Relaxed structures from a DFT study of As on N's site in GaAl7N8 (Cm)

They can include metastable forms and reference structures, such as a clean host or a free molecule. Learned potentials proposed many of the starting structures, and made any amorphous part.

A periodic cell (Al28AsGa4N31, charge -2), relaxed in r2SCAN:
64
Lattice="-5.0094 -6.2314 -5.3961 5.0094 -6.2314 5.3961 -5.0098 -6.2314 5.3975" pbc="T T T"
Al -4.975 -7.786 -2.685
N -4.393 -9.363 -1.819
Al -2.522 -9.332 -1.822
Al -2.533 -6.219 -1.771
Al -2.508 -3.123 -1.793
N -4.438 -6.259 -1.685
Al -0.124 -9.181 -0.127
N -2.626 -12.359 0.002
N -6.938 -9.313 -0.039
Ga -5.006 -9.275 -0.01
N -2.007 -9.27 -0.009
N -1.978 -6.221 0.032
Ga -0.032 -6.187 0.007
N -1.961 -3.161 0.016
Al -0.032 -3.042 0.016
As 0.553 -11.11 0.799
Al -7.128 -10.956 0.882
Al -2.586 -10.821 0.945
Al -2.568 -7.751 0.945
N 0.577 -7.79 0.876
Al -2.545 -4.674 0.931
N 0.597 -4.625 0.891
N -4.54 -10.825 0.993
N -4.441 -7.75 0.975
N 0.81 -1.775 1.073
Al -5.011 -13.983 2.681
N -1.876 -13.994 2.679
N -1.885 -7.822 2.693
Al -0.008 -7.812 2.666
N -1.882 -4.627 2.693
Al -0.005 -4.65 2.665
N -6.884 -13.987 2.751
N -6.872 -10.914 2.766
Al -4.994 -10.88 2.775
N -1.99 -10.884 2.768
Al -5.054 -7.768 2.78
Al -0.112 -10.922 2.924
N -4.216 -6.211 3.358
N -4.418 -15.519 3.54
N 0.551 -6.231 3.457
Al -2.513 -15.555 3.574
N -4.391 -12.461 3.575
Al -2.514 -12.473 3.608
N -4.409 -9.344 3.625
Al -2.54 -9.315 3.636
N 0.609 -9.337 3.592
Al -2.393 -6.222 3.604
Al 2.453 -6.237 3.567
Ga -5.203 -6.766 5.11
N -1.934 -12.462 5.413
N -1.925 -9.362 5.401
Ga -0.002 -9.338 5.429
N -1.685 -6.291 5.363
Al 0.313 -6.223 5.371
Al -0.033 -12.476 5.48
Al -2.547 -14.036 6.277
Al -2.524 -10.888 6.306
N 0.584 -10.932 6.318
Al -2.402 -7.774 6.314
Al 2.509 -7.769 6.258
N 0.605 -7.816 6.357
N -1.968 -14.04 8.052
N -1.888 -10.901 8.105
Al 0.03 -10.901 8.112

A periodic cell (Al28AsGa4N31, charge -1, atomic moments summing to 0.6 μB), relaxed in r2SCAN:
64
Lattice="-5.0094 -6.2314 -5.3961 5.0094 -6.2314 5.3961 -5.0098 -6.2314 5.3975" pbc="T T T"
Al -5.005 -7.779 -2.674
N -4.398 -9.353 -1.837
Al -2.529 -9.328 -1.828
Al -2.529 -6.212 -1.782
Al -2.497 -3.121 -1.791
N -4.434 -6.262 -1.684
N -6.906 -9.314 -0.025
Ga -4.968 -9.31 -0.009
N -1.998 -9.278 -0.021
N -1.979 -6.22 0.024
Ga -0.033 -6.18 0.003
N -1.946 -3.139 0.022
Al -0.027 -3.078 -0.011
As 0.569 -11.043 0.829
Al -7.18 -10.93 0.895
N -4.428 -10.916 0.931
Al -2.483 -10.877 0.919
Al -2.557 -7.76 0.939
N 0.587 -7.768 0.892
Al -2.539 -4.67 0.927
N 0.595 -4.624 0.903
N -4.429 -7.768 0.974
N 0.687 -1.711 1.02
N -6.912 -13.987 2.719
Al -5.028 -13.975 2.673
N -1.898 -14.006 2.7
Al -4.955 -10.905 2.732
N -1.889 -7.807 2.7
Al -0.005 -7.806 2.68
N -1.898 -4.643 2.702
Al -0.013 -4.65 2.676
N -6.839 -10.906 2.753
N -1.98 -10.899 2.771
Al -5.049 -7.798 2.763
Al -0.109 -10.919 2.956
N -4.304 -6.213 3.397
N -4.427 -15.511 3.531
N 0.568 -6.223 3.525
Al -2.518 -15.564 3.595
N -4.394 -12.471 3.576
Al -2.518 -12.479 3.625
N -4.4 -9.368 3.6
Al -2.534 -9.323 3.622
N 0.613 -9.329 3.611
Al -2.456 -6.222 3.593
Al 2.45 -6.234 3.554
Ga -5.213 -6.671 5.137
Al -5.13 -15.377 5.266
N -1.924 -12.459 5.422
N -1.952 -9.343 5.409
Ga -0.019 -9.327 5.435
N -1.776 -6.281 5.365
Al 0.122 -6.245 5.358
N 2.813 -6.23 5.379
Al -0.023 -12.482 5.484
Al -2.53 -14.032 6.285
Al -2.526 -10.892 6.304
N 0.584 -10.92 6.322
Al -2.483 -7.77 6.309
N 0.601 -7.763 6.332
Al 2.472 -7.808 6.308
N -1.957 -14.032 8.068
N -1.907 -10.897 8.102
Al 0.003 -10.885 8.106

A periodic cell (Al28AsGa4N31, charge +1, atomic moments summing to 0.7 μB), relaxed in r2SCAN:
64
Lattice="-5.0094 -6.2314 -5.3961 5.0094 -6.2314 5.3961 -5.0098 -6.2314 5.3975" pbc="T T T"
Al -5.016 -7.765 -2.693
N -4.387 -9.343 -1.895
Al -2.521 -9.336 -1.859
Al -2.508 -6.209 -1.791
Al -2.48 -3.13 -1.786
N -4.423 -6.258 -1.714
Ga -4.926 -9.301 -0.059
N -6.866 -9.308 -0.034
N -1.992 -9.308 -0.035
N -1.956 -6.223 0.014
Ga -0.02 -6.193 0
N -1.898 -3.115 0.019
Al -0.005 -3.138 0.006
Al -5.014 -6.249 0.065
Al -7.001 -10.919 0.907
N -4.437 -10.932 0.914
Al -2.494 -10.893 0.911
As 0.719 -10.905 0.944
N -4.389 -7.765 0.933
Al -2.523 -7.762 0.924
N 0.607 -7.817 0.904
Al -2.515 -4.664 0.915
N 0.618 -4.641 0.923
N 0.61 -1.587 0.911
N -6.92 -13.99 2.692
Al -5.022 -13.972 2.658
N -1.893 -14.009 2.701
Al -5.024 -7.826 2.668
N -1.892 -7.803 2.697
Al -0.004 -7.811 2.699
N -1.913 -4.666 2.705
Al -0.018 -4.67 2.688
N -6.791 -10.905 2.772
Al -4.918 -10.902 2.759
N -1.992 -10.898 2.759
Al -0.138 -10.901 3.029
N -4.421 -15.53 3.519
N -4.379 -6.267 3.48
N 0.596 -6.231 3.539
Al 2.468 -6.233 3.538
Al -2.504 -15.57 3.592
N -4.381 -12.483 3.584
Al -2.511 -12.492 3.631
N -4.412 -9.322 3.622
Al -2.534 -9.312 3.625
N 0.623 -9.32 3.638
Al -2.471 -6.235 3.592
Al -5.163 -15.343 5.198
Ga -5.16 -6.447 5.194
Al 0.097 -6.269 5.344
N -1.906 -12.466 5.421
N -1.96 -9.342 5.415
N -1.788 -6.284 5.354
N 2.965 -6.253 5.363
Ga -0.014 -9.323 5.458
Al -2.494 -14.039 6.293
Al -2.5 -10.907 6.305
N 0.607 -10.932 6.323
Al -2.491 -7.761 6.289
N 0.632 -7.75 6.324
Al 2.495 -7.814 6.32
N -1.91 -14.035 8.091
N -1.891 -10.905 8.097
Al 0.003 -10.901 8.091

A periodic cell (Al28AsGa4N31, charge +3, atomic moments summing to 0.7 μB), relaxed in r2SCAN:
64
Lattice="-5.0094 -6.2314 -5.3961 5.0094 -6.2314 5.3961 -5.0098 -6.2314 5.3975" pbc="T T T"
Al -5.035 -7.768 -2.707
N -4.429 -9.351 -1.893
Al -2.532 -9.35 -1.903
N -4.424 -6.253 -1.763
Al -2.511 -6.23 -1.79
Al -2.469 -3.126 -1.774
Ga -4.739 -9.308 -0.065
N -2.064 -9.322 -0.041
N -1.973 -6.233 0.007
Ga -0.04 -6.164 -0.012
N -1.888 -3.114 0.018
Al 0.002 -3.116 0.011
N -7.308 -9.532 0.092
N -4.561 -10.956 0.924
Al -2.512 -10.909 0.904
N -4.435 -7.773 0.924
N 0.536 -7.791 0.889
Al -2.534 -7.746 0.935
Al -2.521 -4.667 0.9
N 0.612 -4.629 0.915
N 0.606 -1.556 0.913
Al -6.609 -11.029 0.999
Al -5.024 -13.957 2.615
N -1.903 -14.052 2.728
N -6.925 -13.995 2.681
N -1.906 -10.908 2.689
Al -5.037 -7.819 2.683
N -1.906 -7.798 2.694
Al -0.025 -7.8 2.684
N -1.93 -4.677 2.702
Al -0.041 -4.684 2.667
N -6.765 -10.922 2.825
Al -4.894 -10.895 2.866
Al -0.047 -10.894 2.977
Al -2.602 -15.61 3.547
N -4.49 -15.519 3.462
N -4.39 -6.243 3.484
N 0.607 -6.232 3.523
Al 2.488 -6.234 3.537
N -4.353 -12.489 3.578
Al -2.483 -12.51 3.615
N -4.378 -9.308 3.625
Al -2.497 -9.316 3.613
N 0.634 -9.313 3.6
Al -2.486 -6.238 3.582
Al -5.255 -15.259 5.121
Ga -5.095 -6.401 5.219
Al 0.101 -6.347 5.281
N -1.918 -12.515 5.41
Al -0.023 -12.477 5.428
N -1.951 -9.365 5.402
Ga -0.009 -9.347 5.439
N -1.806 -6.308 5.357
N 3.02 -6.222 5.385
As -3.977 -16.839 6.17
Al -2.58 -14.023 6.331
Al -2.51 -10.929 6.286
N 0.601 -10.95 6.297
Al -2.501 -7.793 6.285
N 0.655 -7.761 6.288
Al 2.522 -7.822 6.322
N -1.916 -14.043 8.09
N -1.916 -10.916 8.077
Al -0.03 -10.899 8.051

A periodic cell (Al28AsGa4N31, charge +6), relaxed in r2SCAN:
64
Lattice="-5.0094 -6.2314 -5.3961 5.0094 -6.2314 5.3961 -5.0098 -6.2314 5.3975" pbc="T T T"
Al -5.042 -7.79 -2.695
Al -2.632 -9.496 -1.922
Al -7.412 -9.383 -1.895
N -4.491 -9.384 -1.888
N -4.414 -6.266 -1.773
Al -2.531 -6.224 -1.822
Al -2.471 -3.161 -1.789
Al -0.958 -8.146 -0.675
N -7.275 -9.441 0.028
Ga -4.582 -9.312 -0.029
N -2.232 -9.316 -0.021
N -1.845 -6.421 -0.019
N -1.863 -3.182 0.007
Al 0.029 -3.122 0.037
N 0.531 -7.983 0.804
Al -6.673 -10.98 0.932
N -4.585 -10.978 0.924
Al -2.522 -10.94 0.918
Al -2.475 -4.727 0.904
N -4.501 -7.748 0.98
N 0.667 -4.618 0.974
N 0.666 -1.566 0.97
Al -2.651 -7.769 1.094
Al -4.867 -13.988 2.557
N -1.915 -14.043 2.685
N -6.845 -10.949 2.749
N -1.928 -10.922 2.694
Al -0.036 -7.868 2.69
N -1.92 -4.739 2.701
Al -0.041 -4.747 2.7
Al -4.941 -10.91 2.83
Al -5.044 -7.828 2.762
N -1.908 -7.823 2.757
N -6.788 -14.097 2.86
Al -0.112 -10.939 2.971
N 0.643 -9.396 3.526
N 0.607 -6.302 3.517
N -4.364 -12.524 3.583
Al -2.474 -12.51 3.598
N -4.392 -9.352 3.647
Al 2.491 -6.277 3.564
N -4.375 -6.243 3.597
N -4.464 -15.572 3.742
Al -2.511 -9.349 3.653
Al -2.479 -6.269 3.651
Ga -5.088 -6.438 5.305
Al 0.08 -6.37 5.29
N -1.918 -12.483 5.389
Al -0.024 -12.468 5.437
Ga -4.881 -12.301 5.41
N -1.914 -9.37 5.433
Ga 0.021 -9.408 5.402
N -1.82 -6.309 5.416
N 3.046 -6.236 5.399
As -4.123 -15.972 5.58
N 0.689 -7.822 6.25
Al -2.411 -13.982 6.341
N 0.646 -10.975 6.344
Al -2.453 -10.922 6.307
Al 2.554 -7.857 6.273
Al -2.441 -7.815 6.331
N -1.914 -14.066 8.115
N -1.887 -10.972 8.091
Al -0.014 -10.958 8.112

A periodic cell (Al28AsGa4N31, charge +5, atomic moments summing to 0.6 μB), relaxed in r2SCAN:
64
Lattice="-5.0094 -6.2314 -5.3961 5.0094 -6.2314 5.3961 -5.0098 -6.2314 5.3975" pbc="T T T"
Ga -5.048 -6.283 -5.28
Al -5.027 -7.804 -2.695
Al -2.636 -9.498 -1.901
Al -7.408 -9.375 -1.91
N -4.496 -9.398 -1.862
Al -2.544 -6.231 -1.822
Al -2.488 -3.172 -1.802
N -4.414 -6.293 -1.748
Al -0.955 -8.12 -0.689
N -7.228 -9.419 0.017
Ga -4.653 -9.299 -0.007
N -2.203 -9.312 -0.017
N -1.847 -6.419 -0.02
N -1.875 -3.194 -0.003
Al 0.024 -3.112 0.034
N 0.556 -7.913 0.8
Al -6.692 -10.988 0.931
N -4.595 -10.976 0.922
Al -2.52 -10.946 0.915
Al -2.479 -4.734 0.904
N -4.505 -7.741 1.011
N 0.663 -4.611 0.975
N 0.674 -1.624 0.979
Al -2.653 -7.778 1.092
Al -4.868 -13.998 2.534
N -1.905 -14.04 2.673
N -6.845 -10.958 2.749
N -1.955 -10.925 2.699
Al -0.036 -7.877 2.682
Al -0.039 -4.755 2.703
N -1.919 -4.745 2.703
Al -0.082 -11.022 2.772
Al -4.938 -10.909 2.824
Al -5.041 -7.798 2.819
N -1.915 -7.82 2.76
N -6.792 -14.1 2.86
N 0.625 -9.448 3.466
N 0.608 -6.312 3.513
N -4.369 -12.531 3.574
Al -2.47 -12.506 3.592
N -4.391 -9.355 3.65
Al -2.503 -9.366 3.65
Al 2.502 -6.282 3.582
N -4.439 -15.539 3.686
Al -2.503 -6.27 3.666
N -4.396 -6.22 3.683
Al 0.086 -6.373 5.287
N -1.917 -12.476 5.389
Al -0.023 -12.464 5.434
Ga -4.871 -12.295 5.41
N -1.905 -9.377 5.428
Ga 0.026 -9.441 5.354
N -1.816 -6.32 5.42
N 3.012 -6.247 5.397
As -4.116 -15.917 5.553
N 0.683 -7.844 6.224
Al -2.402 -13.968 6.349
Al -2.453 -10.917 6.311
Al 2.554 -7.856 6.256
Al -2.451 -7.832 6.329
N 0.645 -10.982 6.355
N -1.914 -14.069 8.122
N -1.89 -10.968 8.097
Al -0.01 -10.959 8.133

A periodic cell (Al28AsGa4N31), relaxed in r2SCAN:
64
Lattice="-5.0094 -6.2314 -5.3961 5.0094 -6.2314 5.3961 -5.0098 -6.2314 5.3975" pbc="T T T"
Al -5.013 -7.771 -2.683
N -4.386 -9.344 -1.859
Al -2.497 -9.325 -1.866
Al -7.536 -9.393 -1.811
N -4.309 -6.277 -1.766
Al -2.429 -6.259 -1.764
Al -2.398 -3.086 -1.76
N -1.911 -9.315 -0.088
Ga -0.014 -12.437 -0.008
N -6.969 -9.333 -0.021
Ga -5.038 -9.309 -0.035
Al -5 -6.238 -0.003
N -1.957 -6.228 0.042
Ga -0.032 -6.239 0.045
N -1.901 -3.114 0.048
Al -0.022 -3.101 0.047
Al -2.63 -10.9 0.611
Al -7.426 -10.908 0.873
N -4.49 -10.933 0.856
N 0.723 -10.873 0.861
N -4.391 -7.766 0.924
Al -2.504 -7.805 0.915
N 0.592 -7.844 0.931
Al -2.521 -4.666 0.915
N 0.616 -4.641 0.917
N 0.593 -1.558 0.931
N -1.907 -14.098 2.715
N -6.898 -14.008 2.688
Al -5.027 -14.046 2.686
N -6.904 -10.908 2.711
Al -4.95 -10.906 2.705
As -1.855 -10.896 2.693
Al 0.406 -10.9 2.704
Al -5.028 -7.755 2.687
Al -0.004 -7.809 2.714
N -1.906 -7.716 2.717
N -1.895 -4.668 2.695
Al 0.001 -4.67 2.694
Al 2.485 -6.252 3.526
N -4.39 -6.216 3.548
N -4.424 -15.59 3.584
N -4.468 -12.514 3.597
N -4.506 -9.291 3.635
N 0.739 -9.293 3.595
Al -2.501 -6.183 3.59
N 0.588 -6.231 3.574
Al -2.607 -12.703 3.739
Al -2.635 -9.101 3.737
N 3.04 -6.264 5.302
Al -5.009 -15.598 5.39
Ga -0.005 -9.338 5.382
Al -0.019 -6.259 5.366
N -1.904 -6.245 5.38
N -1.911 -12.52 5.467
N -1.967 -9.289 5.467
Al -2.524 -14.059 6.338
Al -2.503 -10.907 6.282
N 0.592 -10.932 6.309
Al 2.5 -7.777 6.31
Al -2.524 -7.741 6.338
N 0.614 -7.747 6.319
N -1.888 -14.022 8.083
N -1.911 -10.908 8.078
Al -0.018 -10.905 8.086

A periodic cell (Al28AsGa4N31, charge +2, atomic moments summing to 1.3 μB), relaxed in r2SCAN:
64
Lattice="-5.0094 -6.2314 -5.3961 5.0094 -6.2314 5.3961 -5.0098 -6.2314 5.3975" pbc="T T T"
Al -5.012 -7.782 -2.695
N -4.389 -9.341 -1.856
Al -2.498 -9.329 -1.869
Al -7.538 -9.384 -1.818
N -4.355 -6.266 -1.771
Al -2.435 -6.298 -1.737
Al -2.411 -3.046 -1.733
N -1.91 -9.312 -0.082
N -6.961 -9.327 -0.031
Ga -5.028 -9.303 -0.036
Al -5.01 -6.231 0.015
N -1.961 -6.233 0.045
Ga -0.035 -6.228 0.061
N -1.908 -3.112 0.05
Al -0.028 -3.111 0.059
Al -2.626 -10.902 0.542
Al -7.427 -10.909 0.806
N 0.702 -10.872 0.838
N -4.47 -10.931 0.893
N -4.397 -7.764 0.92
Al -2.517 -7.81 0.905
N 0.596 -7.838 0.925
Al -2.528 -4.668 0.917
N 0.612 -4.64 0.923
N 0.596 -1.562 0.925
N -6.898 -14.005 2.697
Al -5.024 -14.044 2.677
N -1.911 -14.034 2.71
N -7.034 -10.907 2.704
Al -5.035 -10.904 2.698
As -1.74 -10.893 2.66
Al 0.726 -10.902 2.682
Al -5.026 -7.757 2.678
N -1.911 -7.785 2.712
Al -0.002 -7.796 2.703
N -1.896 -4.669 2.693
Al 0 -4.669 2.698
N -4.384 -6.228 3.544
Al 2.483 -6.248 3.522
N -4.417 -15.578 3.577
N -4.466 -12.472 3.581
N -4.504 -9.33 3.62
N 0.688 -9.3 3.595
Al -2.502 -6.193 3.583
N 0.586 -6.231 3.576
Al -2.646 -12.735 3.816
Al -2.671 -9.079 3.812
N 3.042 -6.27 5.304
Al -5.007 -15.579 5.372
Ga -0.012 -9.343 5.408
N -1.897 -6.25 5.37
Al -0.009 -6.266 5.365
N -1.915 -12.504 5.48
N -1.968 -9.3 5.484
Al -2.523 -14.063 6.344
Al -2.513 -10.905 6.315
N 0.592 -10.932 6.308
Al 2.49 -7.774 6.299
Al -2.522 -7.737 6.345
N 0.611 -7.75 6.316
N -1.89 -14.025 8.089
N -1.906 -10.908 8.093
Al -0.012 -10.906 8.088
Ga -0.014 -12.455 10.768

A periodic cell (Al28AsGa4N31, charge +4), relaxed in r2SCAN:
64
Lattice="-5.0094 -6.2314 -5.3961 5.0094 -6.2314 5.3961 -5.0098 -6.2314 5.3975" pbc="T T T"
Al -5.001 -7.781 -2.69
N -4.384 -9.364 -1.878
Al -2.49 -9.358 -1.886
Al -7.513 -9.368 -1.836
N -4.343 -6.267 -1.797
Al -2.431 -6.353 -1.695
Al -1.87 -3.087 -1.746
N -6.924 -9.322 -0.051
Ga -4.999 -9.324 -0.056
N -1.894 -9.316 -0.113
Ga -0.016 -6.245 0.038
N -1.944 -6.247 0.069
N -1.96 -3.13 0.078
Al -0.099 -3.147 0.208
Al -2.539 -10.883 0.582
Al -7.41 -10.903 0.73
N 0.737 -10.896 0.813
Al -2.55 -7.836 0.835
N -4.382 -10.941 0.913
N 0.601 -7.856 0.907
N -4.412 -7.761 0.884
Al -2.563 -4.698 0.926
N 0.603 -4.68 0.943
N 0.614 -1.579 0.917
Al 0.951 -10.971 2.631
Al -5.055 -7.705 2.609
Al -4.992 -14.064 2.681
N -6.862 -14.015 2.736
N -1.895 -13.993 2.689
Al -5.009 -10.971 2.663
N -7.05 -10.933 2.689
As -1.499 -10.096 2.746
N -1.981 -8.034 2.681
Al 0.021 -7.801 2.661
N -1.893 -4.707 2.692
Al 0.001 -4.706 2.715
N 0.191 -9.517 3.481
N -4.361 -6.271 3.544
N -4.388 -15.597 3.564
N -4.41 -12.468 3.559
N 0.571 -6.29 3.584
Al 2.475 -6.26 3.558
Al -2.502 -6.19 3.614
Al -2.589 -12.659 3.747
N -4.748 -9.34 3.651
Al -2.973 -9.001 4.064
Al -4.983 -15.601 5.348
N -1.91 -12.465 5.422
Al -0.004 -12.452 5.37
N -1.866 -6.271 5.368
Al 0.019 -6.285 5.38
N 3.059 -6.261 5.356
Ga -5.01 -6.24 5.384
Ga -0.095 -9.376 5.452
N -2.034 -9.29 5.589
Al -2.521 -14.053 6.292
N 0.573 -10.95 6.308
N 0.599 -7.79 6.294
Al 2.466 -7.777 6.303
Al -2.524 -10.927 6.351
Al -2.502 -7.714 6.416
N -1.931 -14.018 8.067
N -1.897 -10.951 8.115
Al -0.003 -10.92 8.093

A periodic cell (Al28AsGa4N31, charge +4, atomic moments summing to 1.3 μB), relaxed in r2SCAN:
64
Lattice="-5.0094 -6.2314 -5.3961 5.0094 -6.2314 5.3961 -5.0098 -6.2314 5.3975" pbc="T T T"
Al -5.001 -7.784 -2.694
N -4.39 -9.349 -1.852
Al -2.506 -9.339 -1.893
N -4.323 -6.272 -1.757
Al -2.407 -6.373 -1.699
Al -2.386 -2.982 -1.695
N -2.02 -9.313 -0.052
Ga -5.048 -9.176 -0.078
N -6.99 -9.325 -0.008
Al -0.099 -9.315 0.009
N -1.924 -6.232 0.053
Ga 0.001 -6.225 0.069
N -1.871 -3.108 0.058
Al 0.007 -3.118 0.069
Al -2.881 -10.89 0.412
Al -6.812 -10.916 0.851
N -4.69 -10.937 0.897
Al -2.533 -7.768 0.925
N 0.591 -7.848 0.932
N -4.404 -7.724 0.944
Al -2.505 -4.667 0.928
N 0.623 -4.643 0.938
N 0.599 -1.556 0.931
N 0.111 -10.874 1.151
As -1.417 -10.889 2.318
Al -5.005 -14.064 2.7
N -1.898 -14.069 2.712
N -6.878 -14.029 2.686
N -7.037 -10.914 2.733
N -1.901 -7.755 2.707
Al 0.007 -7.799 2.705
Al -5.016 -7.742 2.701
N -1.907 -4.67 2.713
Al -0.018 -4.676 2.702
Al -4.997 -10.908 2.791
Al 1.018 -10.908 2.766
Al 2.473 -6.242 3.507
N -4.446 -15.6 3.65
Al -2.555 -15.634 3.604
N -4.401 -12.47 3.574
N -4.445 -9.337 3.612
N 0.715 -9.302 3.608
N -4.408 -6.211 3.611
Al -2.522 -6.181 3.605
N 0.587 -6.235 3.582
Al -2.615 -9.073 3.746
Al -2.581 -12.736 3.752
Al -0.019 -6.384 5.334
N 2.94 -6.256 5.346
N -1.901 -12.482 5.425
Al 0.013 -12.43 5.417
Ga 0 -9.378 5.412
N -1.956 -9.339 5.419
N -1.909 -6.279 5.38
Ga 4.912 -6.267 5.392
Al -2.535 -14.044 6.337
Al -2.51 -10.912 6.303
N 0.614 -10.932 6.337
Al -2.524 -7.767 6.332
N 0.607 -7.795 6.339
Al 2.476 -7.812 6.323
N -1.875 -14.007 8.085
N -1.909 -10.912 8.088
Al -0.017 -10.906 8.107

A periodic cell (Al28AsGa4N31, charge -2), relaxed in r2SCAN:
64
Lattice="-5.0094 -6.2314 -5.3961 5.0094 -6.2314 5.3961 -5.0098 -6.2314 5.3975" pbc="T T T"
Al -5.043 -7.737 -2.716
N -4.48 -9.279 -1.906
Al -2.565 -9.538 -1.762
Al -7.511 -9.385 -1.798
N -4.332 -6.258 -1.783
Al -2.447 -6.294 -1.771
Al -2.417 -3.048 -1.765
Ga -5.018 -9.337 -0.053
N -6.964 -9.319 -0.002
N -1.798 -9.181 -0.047
Al -4.996 -6.241 -0.019
N -1.957 -6.213 0.036
N -1.9 -3.131 0.044
Ga -0.035 -6.253 0.056
Al -0.023 -3.094 0.052
Al -2.706 -10.895 0.305
Al -7.393 -10.908 0.895
N -4.59 -10.947 0.913
N 0.751 -10.87 0.859
N -4.399 -7.763 0.924
Al -2.498 -7.788 0.915
N 0.641 -7.826 0.937
Al -2.499 -4.668 0.909
N 0.624 -4.643 0.915
N 0.623 -1.572 0.928
As -1.933 -10.898 2.518
N -6.933 -14.077 2.717
Al -5.064 -14.074 2.702
N -1.932 -14.092 2.71
N -6.93 -10.906 2.746
Al -4.985 -10.909 2.728
Al 0.343 -10.898 2.683
Al -0.023 -7.83 2.69
Al -5.058 -7.73 2.698
N -1.924 -7.718 2.71
N -1.893 -4.668 2.696
Al 0.016 -4.668 2.72
N 0.5 -6.285 3.549
N -4.361 -6.206 3.539
N -4.389 -15.6 3.577
N -4.49 -12.526 3.605
N -4.523 -9.283 3.638
N 0.716 -9.308 3.579
Al -2.48 -6.19 3.599
Al 2.427 -6.033 3.626
Al -2.618 -12.671 3.688
Al -2.642 -9.133 3.681
N 3.132 -6.386 5.348
Ga -4.999 -18.679 5.388
Al -4.969 -15.573 5.392
N -1.902 -12.515 5.403
N -1.966 -9.291 5.402
Ga -0.008 -9.344 5.367
N -1.914 -6.263 5.396
Al -0.023 -6.255 5.362
Al -2.487 -10.906 6.219
N 0.636 -10.936 6.268
N 0.599 -7.762 6.323
Al 2.497 -7.801 6.315
Al -2.493 -14.024 6.353
Al -2.511 -7.779 6.354
N -1.801 -10.903 7.905
Al 0.027 -10.903 8.045
N -1.916 -13.95 8.114

A periodic cell (Al28AsGa4N31, charge -1, atomic moments summing to 0.4 μB), relaxed in r2SCAN:
64
Lattice="-5.0094 -6.2314 -5.3961 5.0094 -6.2314 5.3961 -5.0098 -6.2314 5.3975" pbc="T T T"
Al -5.027 -7.757 -2.702
N -4.434 -9.315 -1.884
Al -7.527 -9.388 -1.807
Al -2.531 -9.425 -1.812
N -4.325 -6.266 -1.779
Al -2.441 -6.277 -1.773
Al -2.411 -3.068 -1.769
N -1.844 -9.232 -0.069
N -6.972 -9.324 -0.013
Ga -5.037 -9.32 -0.046
Al -4.998 -6.24 -0.015
N -1.959 -6.219 0.034
Ga -0.035 -6.245 0.044
N -1.902 -3.125 0.041
Al -0.024 -3.098 0.044
Al -2.688 -10.896 0.385
Al -7.41 -10.908 0.885
N -4.552 -10.937 0.882
N 0.738 -10.872 0.857
N -4.397 -7.764 0.923
Al -2.501 -7.794 0.913
N 0.617 -7.832 0.931
Al -2.513 -4.667 0.908
N 0.618 -4.641 0.91
N 0.611 -1.57 0.929
As -1.921 -10.899 2.556
N -6.92 -14.052 2.702
Al -5.047 -14.06 2.692
N -1.918 -14.097 2.71
N -6.915 -10.908 2.727
Al -4.966 -10.907 2.712
Al 0.36 -10.899 2.689
Al -0.013 -7.817 2.698
Al -5.045 -7.742 2.691
N -1.914 -7.716 2.711
N -1.897 -4.668 2.693
Al 0.003 -4.669 2.699
N -4.377 -6.211 3.539
N -4.407 -15.596 3.577
N -4.479 -12.52 3.597
N -4.514 -9.287 3.633
N 0.723 -9.302 3.582
N 0.544 -6.254 3.557
Al -2.494 -6.187 3.593
Al 2.457 -6.151 3.576
Al -2.609 -12.679 3.704
Al -2.635 -9.124 3.7
N 3.1 -6.341 5.321
Ga -5.005 -18.676 5.388
Al -4.986 -15.584 5.389
N -1.906 -12.514 5.428
N -1.965 -9.294 5.427
Ga -0.005 -9.339 5.371
N -1.912 -6.255 5.386
Al -0.025 -6.256 5.361
Al -2.496 -10.907 6.247
Al -2.51 -14.037 6.342
N 0.611 -10.934 6.286
Al -2.517 -7.764 6.342
N 0.605 -7.753 6.318
Al 2.5 -7.791 6.31
N -1.859 -10.906 7.988
N -1.907 -13.979 8.097
Al 0.003 -10.904 8.063

A periodic cell (Al28AsGa4N31, charge +1, atomic moments summing to 0.6 μB), relaxed in r2SCAN:
64
Lattice="-5.0094 -6.2314 -5.3961 5.0094 -6.2314 5.3961 -5.0098 -6.2314 5.3975" pbc="T T T"
Al -5.002 -7.787 -2.686
N -4.381 -9.352 -1.856
Al -2.489 -9.32 -1.871
Al -7.532 -9.39 -1.814
N -4.308 -6.303 -1.754
Al -2.427 -6.279 -1.754
Al -2.422 -3.087 -1.757
N -1.902 -9.299 -0.093
N -6.964 -9.329 -0.023
Ga -5.032 -9.306 -0.035
Al -4.99 -6.242 0.012
N -1.944 -6.226 0.039
Ga -0.02 -6.227 0.047
N -1.918 -3.111 0.043
Al -0.037 -3.102 0.053
Al -2.627 -10.876 0.566
Al -7.43 -10.907 0.852
N -4.477 -10.931 0.873
N 0.71 -10.874 0.852
N -4.391 -7.77 0.933
Al -2.505 -7.801 0.91
N 0.595 -7.838 0.927
Al -2.522 -4.667 0.915
N 0.615 -4.636 0.919
N 0.595 -1.56 0.93
N -1.901 -14.069 2.711
N -6.882 -14.003 2.687
Al -5.01 -14.04 2.676
Al 0.509 -10.958 2.692
N -6.949 -10.914 2.708
Al -4.993 -10.894 2.701
As -1.836 -10.868 2.677
Al -5.042 -7.752 2.689
Al -0.012 -7.804 2.706
N -1.912 -7.743 2.716
N -1.894 -4.667 2.693
Al 0.002 -4.675 2.696
N -4.391 -6.218 3.547
Al 2.481 -6.248 3.529
N -4.414 -15.581 3.579
N -4.424 -12.48 3.579
N -4.532 -9.298 3.635
N 0.678 -9.328 3.578
Al -2.503 -6.185 3.587
N 0.587 -6.237 3.576
Al -2.585 -12.733 3.798
Al -2.686 -9.082 3.766
N 3.04 -6.255 5.313
Al -5.002 -15.586 5.38
Ga -0.016 -9.344 5.394
Al -0.016 -6.259 5.366
N -1.902 -6.242 5.375
Ga 4.995 -6.213 5.38
N -1.9 -12.514 5.49
N -1.973 -9.293 5.466
Al -2.525 -14.063 6.347
Al -2.507 -10.901 6.299
N 0.595 -10.933 6.308
Al 2.495 -7.772 6.302
Al -2.519 -7.737 6.338
N 0.614 -7.75 6.309
N -1.906 -14.028 8.095
N -1.908 -10.907 8.086
Al -0.014 -10.902 8.086
